Relaxed structures from a DFT study of trifluoroacetylacetone (enol) adsorbed on bare Ru(0001)

They can include metastable forms and reference structures, such as a clean host or a free molecule. Learned potentials proposed many of the starting structures, and made any amorphous part.

A slab (C5F3H5O2Ru64), relaxed in r2SCAN+rVV10 with the first 32 atoms held:
79
Lattice="10.788 0 0 -5.394 9.3427 0 0 0 27" pbc="T T F"
Ru 0 1.557 5
Ru 2.697 1.557 5
Ru 5.394 1.557 5
Ru 8.091 1.557 5
Ru -1.349 3.893 5
Ru 1.349 3.893 5
Ru 4.045 3.893 5
Ru 6.743 3.893 5
Ru -2.697 6.229 5
Ru 0 6.229 5
Ru 2.697 6.229 5
Ru 5.394 6.229 5
Ru -4.045 8.564 5
Ru -1.349 8.564 5
Ru 1.349 8.564 5
Ru 4.045 8.564 5
Ru 1.349 0.779 7.126
Ru 4.045 0.779 7.126
Ru 6.743 0.779 7.126
Ru 9.44 0.779 7.126
Ru 0 3.114 7.126
Ru 2.697 3.114 7.126
Ru 5.394 3.114 7.126
Ru 8.091 3.114 7.126
Ru -1.349 5.45 7.126
Ru 1.349 5.45 7.126
Ru 4.045 5.45 7.126
Ru 6.743 5.45 7.126
Ru -2.697 7.786 7.126
Ru 0 7.786 7.126
Ru 2.697 7.786 7.126
Ru 5.394 7.786 7.126
Ru 2.706 1.554 9.244
Ru 5.399 1.554 9.248
Ru -1.338 3.901 9.246
Ru 1.353 3.889 9.244
Ru 4.053 3.893 9.246
Ru 6.755 3.863 9.228
Ru -2.678 6.226 9.23
Ru 0.002 6.219 9.234
Ru -4.046 8.567 9.239
Ru -1.331 8.559 9.233
Ru 8.106 1.54 9.258
Ru 0.007 1.552 9.264
Ru 2.707 6.223 9.253
Ru 5.392 6.226 9.257
Ru 1.365 8.56 9.258
Ru 4.062 8.551 9.257
Ru 1.349 0.826 11.31
Ru 4.082 0.804 11.275
Ru 6.743 0.77 11.295
Ru 9.432 0.772 11.295
Ru 0.004 3.135 11.295
Ru 2.708 3.131 11.294
Ru 5.385 3.086 11.28
Ru 8.106 3.063 11.285
Ru 1.342 5.441 11.3
Ru 4.002 5.431 11.294
Ru 6.743 5.376 11.254
Ru -2.649 7.833 11.322
Ru 0.038 7.799 11.284
Ru 2.701 7.78 11.296
Ru -1.404 5.447 11.392
Ru 5.418 7.762 11.364
C -2.314 5.836 13.348
H 1.243 0.873 13.439
O 7.116 5.324 13.362
C -2.338 7.318 13.448
O 6.033 7.593 13.398
C -3.52 8.118 13.463
H 6.508 6.097 13.608
H -1.442 7.776 13.855
C 1.92 0.176 13.994
H 2.924 0.597 14.022
F -1.583 3.831 14.4
C -1.588 5.17 14.503
F -0.313 5.588 14.585
H 1.489 0.18 15.003
F -2.174 5.463 15.687

A slab (C5F3H5O2Ru64), relaxed in r2SCAN+rVV10 with the first 32 atoms held:
79
Lattice="10.788 0 0 -5.394 9.3427 0 0 0 27" pbc="T T F"
Ru 0 1.557 5
Ru 2.697 1.557 5
Ru 5.394 1.557 5
Ru 8.091 1.557 5
Ru -1.349 3.893 5
Ru 1.349 3.893 5
Ru 4.045 3.893 5
Ru 6.743 3.893 5
Ru -2.697 6.229 5
Ru 0 6.229 5
Ru 2.697 6.229 5
Ru 5.394 6.229 5
Ru -4.045 8.564 5
Ru -1.349 8.564 5
Ru 1.349 8.564 5
Ru 4.045 8.564 5
Ru 1.349 0.779 7.126
Ru 4.045 0.779 7.126
Ru 6.743 0.779 7.126
Ru 9.44 0.779 7.126
Ru 0 3.114 7.126
Ru 2.697 3.114 7.126
Ru 5.394 3.114 7.126
Ru 8.091 3.114 7.126
Ru -1.349 5.45 7.126
Ru 1.349 5.45 7.126
Ru 4.045 5.45 7.126
Ru 6.743 5.45 7.126
Ru -2.697 7.786 7.126
Ru 0 7.786 7.126
Ru 2.697 7.786 7.126
Ru 5.394 7.786 7.126
Ru 8.102 1.547 9.249
Ru 0.004 1.552 9.245
Ru -1.345 3.889 9.242
Ru 1.358 3.891 9.247
Ru 4.06 3.881 9.231
Ru 6.749 3.895 9.22
Ru 2.7 6.217 9.246
Ru 5.409 6.211 9.229
Ru -4.025 8.571 9.227
Ru 5.406 1.544 9.256
Ru 2.7 1.556 9.253
Ru -2.708 6.213 9.259
Ru 0.006 6.227 9.259
Ru -1.325 8.56 9.263
Ru 1.365 8.555 9.265
Ru 4.048 8.565 9.256
Ru 1.367 0.801 11.281
Ru 4.056 0.786 11.292
Ru 6.75 0.785 11.297
Ru 9.429 0.826 11.293
Ru -0.016 3.105 11.29
Ru 2.696 3.084 11.29
Ru 5.407 3.077 11.279
Ru 8.096 3.12 11.293
Ru -1.359 5.432 11.289
Ru 1.305 5.439 11.3
Ru -2.655 7.813 11.285
Ru 0.009 7.793 11.298
Ru 2.711 7.776 11.348
Ru 5.464 7.831 11.265
Ru 4.008 5.4 11.364
Ru 6.737 5.506 11.398
O 5.816 7.62 13.276
C 5.034 5.385 13.407
C 3.655 5.832 13.387
C 6.177 6.294 13.396
O 3.326 7.208 13.53
H 4.226 7.651 13.601
H 5.205 4.397 13.827
F 1.391 5.339 13.861
F 2.836 3.721 14.099
C 2.677 5.052 14.22
H -2.637 6.664 14.154
H 7.578 5.007 14.42
C 7.278 6.056 14.399
H 6.926 6.347 15.397
F 2.771 5.344 15.523

A slab (C5F3H5O2Ru64), relaxed in r2SCAN+rVV10 with the first 32 atoms held:
79
Lattice="10.788 0 0 -5.394 9.3427 0 0 0 27" pbc="T T F"
Ru 0 1.557 5
Ru 2.697 1.557 5
Ru 5.394 1.557 5
Ru 8.091 1.557 5
Ru -1.349 3.893 5
Ru 1.349 3.893 5
Ru 4.045 3.893 5
Ru 6.743 3.893 5
Ru -2.697 6.229 5
Ru 0 6.229 5
Ru 2.697 6.229 5
Ru 5.394 6.229 5
Ru -4.045 8.564 5
Ru -1.349 8.564 5
Ru 1.349 8.564 5
Ru 4.045 8.564 5
Ru 1.349 0.779 7.126
Ru 4.045 0.779 7.126
Ru 6.743 0.779 7.126
Ru 9.44 0.779 7.126
Ru 0 3.114 7.126
Ru 2.697 3.114 7.126
Ru 5.394 3.114 7.126
Ru 8.091 3.114 7.126
Ru -1.349 5.45 7.126
Ru 1.349 5.45 7.126
Ru 4.045 5.45 7.126
Ru 6.743 5.45 7.126
Ru -2.697 7.786 7.126
Ru 0 7.786 7.126
Ru 2.697 7.786 7.126
Ru 5.394 7.786 7.126
Ru 0.013 1.556 9.243
Ru 2.71 1.565 9.242
Ru 8.089 1.57 9.235
Ru 0.01 6.223 9.244
Ru 5.397 6.241 9.247
Ru -4.033 8.546 9.22
Ru 4.066 8.547 9.237
Ru -1.344 8.567 9.244
Ru 1.357 8.557 9.242
Ru 5.401 1.547 9.256
Ru -1.328 3.89 9.263
Ru 1.345 3.888 9.262
Ru 4.061 3.897 9.255
Ru 6.748 3.889 9.256
Ru -2.688 6.222 9.253
Ru 2.701 6.221 9.259
Ru 9.385 0.744 11.254
Ru 4.075 0.766 11.292
Ru 6.719 0.791 11.281
Ru 5.417 3.114 11.291
Ru 2.735 3.155 11.291
Ru 8.064 3.15 11.288
Ru 6.748 5.45 11.295
Ru -1.35 5.467 11.298
Ru 1.34 5.459 11.298
Ru 4.053 5.457 11.291
Ru -2.674 7.75 11.284
Ru 2.674 7.749 11.286
Ru -0.006 7.786 11.293
Ru 1.401 0.813 11.351
Ru -0.009 3.095 11.354
Ru 5.396 7.827 11.399
O 9.312 0.317 13.264
C 1.16 1.299 13.372
C 4.887 8.699 13.407
C -4.545 9.221 13.414
O 0.144 2.285 13.541
H -0.696 1.747 13.615
H -3.779 8.581 13.841
F 2.738 2.993 13.867
F 3.392 0.925 14.101
H 3.58 7.14 14.094
C 2.326 1.74 14.216
H 5.297 6.829 14.407
C 4.529 7.602 14.377
H 4.413 8.032 15.379
F 2.017 1.802 15.518

A slab (C5F3H5O2Ru64), relaxed in rev-vdW-DF2 with the first 32 atoms held:
79
Lattice="10.8452 0 0 -5.4226 9.3922 0 0 0 27.1431" pbc="T T F"
Ru 0 1.565 5.026
Ru 2.711 1.565 5.026
Ru 5.423 1.565 5.026
Ru 8.134 1.565 5.026
Ru -1.356 3.914 5.026
Ru 1.356 3.914 5.026
Ru 4.066 3.914 5.026
Ru 6.779 3.914 5.026
Ru -2.711 6.262 5.026
Ru 0 6.262 5.026
Ru 2.711 6.262 5.026
Ru 5.423 6.262 5.026
Ru -4.066 8.609 5.026
Ru -1.356 8.609 5.026
Ru 1.356 8.609 5.026
Ru 4.066 8.609 5.026
Ru 1.356 0.783 7.164
Ru 4.066 0.783 7.164
Ru 6.779 0.783 7.164
Ru 9.49 0.783 7.164
Ru 0 3.131 7.164
Ru 2.711 3.131 7.164
Ru 5.423 3.131 7.164
Ru 8.134 3.131 7.164
Ru -1.356 5.479 7.164
Ru 1.356 5.479 7.164
Ru 4.066 5.479 7.164
Ru 6.779 5.479 7.164
Ru -2.711 7.827 7.164
Ru 0 7.827 7.164
Ru 2.711 7.827 7.164
Ru 5.423 7.827 7.164
Ru 0.005 1.561 9.31
Ru 2.719 1.562 9.291
Ru 5.425 1.563 9.294
Ru 8.149 1.55 9.304
Ru -1.347 3.923 9.295
Ru 1.358 3.912 9.291
Ru 4.073 3.915 9.292
Ru 6.789 3.885 9.277
Ru -2.694 6.261 9.279
Ru 0 6.253 9.283
Ru 2.72 6.257 9.3
Ru 5.42 6.261 9.306
Ru -4.069 8.613 9.287
Ru -1.341 8.605 9.283
Ru 1.37 8.605 9.304
Ru 4.082 8.597 9.305
Ru 4.101 0.808 11.336
Ru 5.412 3.105 11.341
Ru 8.147 3.079 11.345
Ru 6.777 5.404 11.316
Ru 0.037 7.841 11.345
Ru 1.354 0.835 11.365
Ru 6.777 0.775 11.354
Ru 9.483 0.777 11.357
Ru 2.72 3.146 11.354
Ru 0.004 3.151 11.355
Ru 1.348 5.471 11.36
Ru 4.024 5.46 11.355
Ru 2.715 7.822 11.357
Ru 5.447 7.806 11.428
Ru -2.663 7.881 11.391
Ru -1.413 5.475 11.457
O 7.146 5.361 13.426
C -2.33 5.856 13.425
H 1.287 0.873 13.544
C -2.333 7.341 13.513
O 6.084 7.631 13.462
C -3.51 8.16 13.523
H 6.535 6.165 13.658
H -1.428 7.792 13.931
C 1.96 0.159 14.094
H 2.973 0.579 14.128
F -1.624 3.833 14.5
C -1.614 5.184 14.592
F -0.324 5.591 14.681
H 1.531 0.136 15.112
F -2.209 5.497 15.781

A slab (C5F3H5O2Ru64), relaxed in vdW-DF2 with the first 32 atoms held:
79
Lattice="11.1785 0 0 -5.5893 9.6809 0 0 0 27.9774" pbc="T T F"
Ru 0 1.613 5.181
Ru 2.795 1.613 5.181
Ru 5.589 1.613 5.181
Ru 8.384 1.613 5.181
Ru -1.398 4.034 5.181
Ru 1.398 4.034 5.181
Ru 4.191 4.034 5.181
Ru 6.987 4.034 5.181
Ru -2.795 6.455 5.181
Ru 0 6.455 5.181
Ru 2.795 6.455 5.181
Ru 5.589 6.455 5.181
Ru -4.191 8.874 5.181
Ru -1.398 8.874 5.181
Ru 1.398 8.874 5.181
Ru 4.191 8.874 5.181
Ru 1.398 0.807 7.384
Ru 4.191 0.807 7.384
Ru 6.987 0.807 7.384
Ru 9.782 0.807 7.384
Ru 0 3.227 7.384
Ru 2.795 3.227 7.384
Ru 5.589 3.227 7.384
Ru 8.384 3.227 7.384
Ru -1.398 5.647 7.384
Ru 1.398 5.647 7.384
Ru 4.191 5.647 7.384
Ru 6.987 5.647 7.384
Ru -2.795 8.068 7.384
Ru 0 8.068 7.384
Ru 2.795 8.068 7.384
Ru 5.589 8.068 7.384
Ru 0.001 1.61 9.586
Ru 2.8 1.611 9.572
Ru 5.59 1.612 9.575
Ru 8.398 1.598 9.587
Ru 1.397 4.034 9.578
Ru 4.197 4.038 9.575
Ru 6.995 4.004 9.56
Ru -1.39 4.051 9.579
Ru -0.004 6.443 9.569
Ru -2.776 6.454 9.569
Ru 2.802 6.451 9.586
Ru 5.583 6.456 9.595
Ru -4.191 8.878 9.585
Ru -1.381 8.868 9.571
Ru 1.415 8.872 9.588
Ru 4.212 8.858 9.599
Ru 4.213 0.83 11.683
Ru 6.983 0.803 11.698
Ru 9.779 0.802 11.702
Ru 1.391 0.879 11.688
Ru 0.003 3.243 11.702
Ru 2.801 3.231 11.702
Ru 5.572 3.199 11.685
Ru 8.396 3.169 11.683
Ru 1.383 5.641 11.706
Ru 4.141 5.626 11.702
Ru 6.971 5.559 11.655
Ru -2.744 8.134 11.728
Ru 0.047 8.077 11.686
Ru 2.792 8.063 11.706
Ru -1.469 5.667 11.83
Ru 5.617 8.054 11.79
O 7.42 5.453 13.847
C -2.412 6.086 13.857
O 6.226 7.832 13.947
C -2.533 7.577 13.996
H 6.765 6.113 14.198
C -3.738 8.32 14.173
H 1.215 0.706 14.38
H -1.644 8.052 14.395
H 2.908 0.421 14.871
F -1.558 4.088 14.927
C -3.685 9.678 14.852
C -1.653 5.453 15.027
F -0.375 5.955 15.126
H -4.032 9.54 15.883
F -2.271 5.709 16.244

The free adsorbate (C5F3H5O2), relaxed in rev-vdW-DF2:
15
C5F3H5O2
C 2.486 0.288 0.722
C 1.28 -0.336 0.08
O 1.391 -1.42 -0.549
C 0 0.319 0.192
C -1.083 -0.271 -0.402
O -1.025 -1.4 -1.071
C -2.483 0.325 -0.35
F -3.347 -0.533 0.238
F -2.506 1.482 0.35
F -2.941 0.584 -1.595
H 3.367 -0.343 0.564
H 2.665 1.287 0.296
H 2.314 0.427 1.8
H -0.108 1.255 0.732
H -0.01 -1.663 -1.007

The free adsorbate (C5F3H5O2), relaxed in vdW-DF2:
15
C5F3H5O2
C 2.502 0.318 0.742
C 1.317 -0.356 0.077
O 1.46 -1.439 -0.537
C 0.011 0.29 0.174
C -1.083 -0.28 -0.406
O -1.077 -1.429 -1.091
C -2.476 0.338 -0.344
F -3.363 -0.511 0.265
F -2.482 1.514 0.356
F -2.954 0.601 -1.601
H 3.403 -0.267 0.579
H 2.638 1.325 0.339
H 2.32 0.424 1.815
H -0.092 1.222 0.707
H -0.123 -1.749 -1.073
